Relaxed crystal structures

CoNb2N3 (P-62m), relaxed in r2SCAN:
{"group": "P-62m", "cell": {"a": 5.127, "c": 5.707}, "sites": [["Co", "2e", 0, 0, 0.2201], ["Nb", "2c", "1/3", "2/3", 0], ["Nb", "2d", "1/3", "2/3", 0.5], ["N", "6i", 0.3783, 0, 0.2508]]}

NiNb2N3 (P-62m), relaxed in r2SCAN:
{"group": "P-62m", "cell": {"a": 5.131, "c": 2.838}, "sites": [["Ni", "1a", 0, 0, 0], ["Nb", "2d", "1/3", "2/3", 0.5], ["N", "3f", 0.3797, 0, 0]]}

CoNb2N3 (P63/mcm), relaxed in r2SCAN:
{"group": "P6_3/mcm", "cell": {"a": 5.209, "c": 10.416}, "sites": [["Co", "4d", "1/3", "2/3", 0], ["Nb", "2b", 0, 0, 0], ["Nb", "6g", 0.346, 0, 0.25], ["N", "12k", 0.325, 0, 0.6235]]}

NiNbN2 (R-3m), relaxed in PBEsol:
{"group": "R-3m", "cell": {"a": 3.101, "c": 17.208}, "sites": [["Ni", "3a", 0, 0, 0], ["Nb", "3b", 0, 0, 0.5], ["N", "6c", 0, 0, 0.1042]]}

Cr2Nb3N6 (P63/mcm), relaxed in r2SCAN:
{"group": "P6_3/mcm", "cell": {"a": 5.177, "c": 9.955}, "sites": [["Cr", "4d", "1/3", "2/3", 0], ["Nb", "6g", 0.3204, 0, 0.25], ["N", "12k", 0.354, 0, 0.6211]]}

Nb3V2N6 (P63/mcm), relaxed in PBEsol:
{"group": "P6_3/mcm", "cell": {"a": 5.086, "c": 9.841}, "sites": [["V", "4d", "1/3", "2/3", 0], ["Nb", "6g", 0.3231, 0, 0.25], ["N", "12k", 0.3434, 0, 0.6161]]}

Nb2ReN3 (P-62m), relaxed in r2SCAN:
{"group": "P-62m", "cell": {"a": 5.185, "c": 5.805}, "sites": [["Re", "2e", 0, 0, 0.2145], ["Nb", "2c", "1/3", "2/3", 0], ["Nb", "2d", "1/3", "2/3", 0.5], ["N", "6i", 0.3806, 0, 0.2492]]}

CoNbN2 (P63mc), relaxed in r2SCAN:
{"group": "P6_3mc", "cell": {"a": 3.053, "c": 10.732}, "sites": [["Nb", "2a", 0, 0, 0], ["Co", "2b", "1/3", "2/3", 0.2768], ["N", "2b", "1/3", "2/3", 0.1052], ["N", "2b", "1/3", "2/3", 0.8719]]}

CoNb8N9 (P-6m2), relaxed in r2SCAN:
{"group": "P-6m2", "cell": {"a": 9.002, "c": 5.784}, "sites": [["Co", "2g", 0, 0, 0.2141], ["Nb", "2h", "1/3", "2/3", 0.2499], ["Nb", "2i", "2/3", "1/3", 0.2508], ["Nb", "6l", 0.3311, -0.0011, 0], ["Nb", "6m", 0.3315, -0.0016, 0.5], ["N", "6n", 0.1259, 0.8741, 0.2503], ["N", "6n", 0.4634, 0.5366, 0.2497], ["N", "6n", 0.7977, 0.2023, 0.2507]]}

CoNb8N9 (P-6m2), relaxed in PBEsol:
{"group": "P-6m2", "cell": {"a": 8.924, "c": 2.875}, "sites": [["Co", "1a", 0, 0, 0], ["Nb", "1c", "1/3", "2/3", 0], ["Nb", "1e", "2/3", "1/3", 0], ["Nb", "6m", 0.001, 0.3309, 0.5], ["N", "3j", 0.1245, 0.8755, 0], ["N", "3j", 0.4643, 0.5357, 0], ["N", "3j", 0.7979, 0.2021, 0]]}

Sc2Nb3VN6 (P63/mcm), relaxed in PBEsol:
{"group": "P6_3/mcm", "cell": {"a": 5.225, "c": 10.438}, "sites": [["Sc", "4d", "1/3", "2/3", 0], ["V", "2b", 0, 0, 0], ["Nb", "6g", 0.3327, 0, 0.25], ["N", "12k", 0.3274, 0, 0.6232]]}

MgScNb3VN6 (P6322), relaxed in PBEsol:
{"group": "P6_322", "cell": {"a": 5.192, "c": 10.318}, "sites": [["V", "2b", 0, 0, 0.25], ["Mg", "2c", "1/3", "2/3", 0.25], ["Sc", "2d", "1/3", "2/3", 0.75], ["Nb", "6g", 0.3337, 0, 0], ["N", "12i", 0.3229, -0.0033, 0.3712]]}

Mg2Nb3VN6 (P63/mcm), relaxed in r2SCAN:
{"group": "P6_3/mcm", "cell": {"a": 5.188, "c": 10.283}, "sites": [["Mg", "4d", "1/3", "2/3", 0], ["V", "2b", 0, 0, 0], ["Nb", "6g", 0.336, 0, 0.25], ["N", "12k", 0.3227, 0, 0.6201]]}
